Relaxed structures from a DFT study of the etch step (*O)3SiH + H2O(g) → (*O)3Si(OH) + H2(g) (H2O replacing H) on α-cristobalite SiO2(101) with 4.9 Si-H per nm²

They can include metastable forms, forms that only their symmetry keeps from distorting, and reference structures, such as a clean host or a free molecule. Many lattices were held, and may come from another functional. Learned potentials proposed many of the starting structures, and made any amorphous part.

A slab (16 H, 57 O and 32 Si atoms), relaxed in r2SCAN+rVV10 with the first 40 atoms held:
105
Lattice="12.8567 0 0 -2.0524 12.6918 0 0 0 22.5" pbc="T T F"
H 7.08 2.814 6
H 3.353 5.987 6
H -0.375 9.16 6
H 8.755 12.333 6
H 1.73 0.184 6.474
H 10.859 3.357 6.474
H 7.132 6.53 6.474
H 3.405 9.703 6.474
O 5.86 1.102 7.332
O 2.133 4.275 7.332
O 11.262 7.448 7.332
O 7.535 10.621 7.332
Si 6.589 2.542 7.355
Si 2.862 5.715 7.355
Si -0.866 8.888 7.355
Si 8.264 12.061 7.355
Si 2.254 0.295 7.843
O 9.267 0.518 7.774
Si 11.383 3.467 7.843
O 5.539 3.691 7.774
Si 7.656 6.64 7.843
O 1.812 6.864 7.774
Si 3.929 9.813 7.843
O 10.941 10.037 7.774
O 0 2.816 7.898
O 9.129 5.989 7.898
O 5.402 9.162 7.898
O 1.675 12.335 7.898
Si 5.232 0.017 8.345
O 2.383 1.84 8.29
Si 1.505 3.19 8.345
O 11.512 5.013 8.29
Si 10.634 6.363 8.345
O 7.785 8.186 8.29
Si 6.907 9.536 8.345
O 4.058 11.358 8.29
O 7.806 2.577 8.414
O 4.078 5.75 8.414
O 0.351 8.923 8.414
O 9.481 12.096 8.414
Si 9.103 1.719 8.845
Si 5.377 4.893 8.844
Si 1.65 8.066 8.845
Si 10.779 11.239 8.844
O 10.409 2.673 8.867
O 6.681 5.847 8.867
O 2.955 9.019 8.867
O -0.773 12.193 8.867
O 5.262 0.64 9.837
O 1.538 3.818 9.835
O 10.666 6.989 9.836
O 6.954 10.157 9.837
O 8.894 1.126 10.33
O 5.167 4.3 10.329
O 1.441 7.473 10.329
O 10.573 10.646 10.33
Si 4.69 0.375 11.322
O 0.208 2.12 11.317
Si 0.965 3.549 11.318
O 9.334 5.291 11.32
Si 10.091 6.719 11.318
O 5.593 8.478 11.315
Si 6.362 9.9 11.314
O 1.874 11.642 11.329
O 3.66 1.551 11.722
O -0.075 4.718 11.72
O 9.052 7.89 11.719
O 5.34 11.089 11.687
Si 9.496 1.285 11.821
Si 5.767 4.468 11.82
Si 2.039 7.637 11.822
Si -1.685 10.808 11.823
O 10.963 0.616 11.907
O 7.231 3.792 11.912
O 3.504 6.963 11.913
O -0.222 10.134 11.918
O 9.641 2.839 12.247
O 5.92 6.025 12.233
O 2.189 9.191 12.241
O -1.535 12.362 12.245
Si 12.473 1.013 12.342
Si 8.742 4.183 12.345
Si 5.014 7.364 12.341
O 5.889 0.4 12.406
O 2.161 3.576 12.406
O 11.286 6.746 12.407
O 7.547 9.914 12.42
Si 1.289 10.533 12.357
O 8.509 0.516 12.839
Si 3.483 2.733 12.823
O 4.77 3.715 12.841
Si -0.248 5.902 12.82
O 1.042 6.878 12.839
Si 8.879 9.073 12.819
O 10.165 10.054 12.836
Si 5.154 12.25 12.805
H 12.517 1.531 13.717
H 8.791 4.701 13.72
H 5.068 7.877 13.717
H 1.332 11.043 13.733
H 3.308 2.185 14.17
H -0.425 5.351 14.166
H 8.711 8.523 14.168
O 4.885 11.641 14.281
H 5.636 11.289 14.764
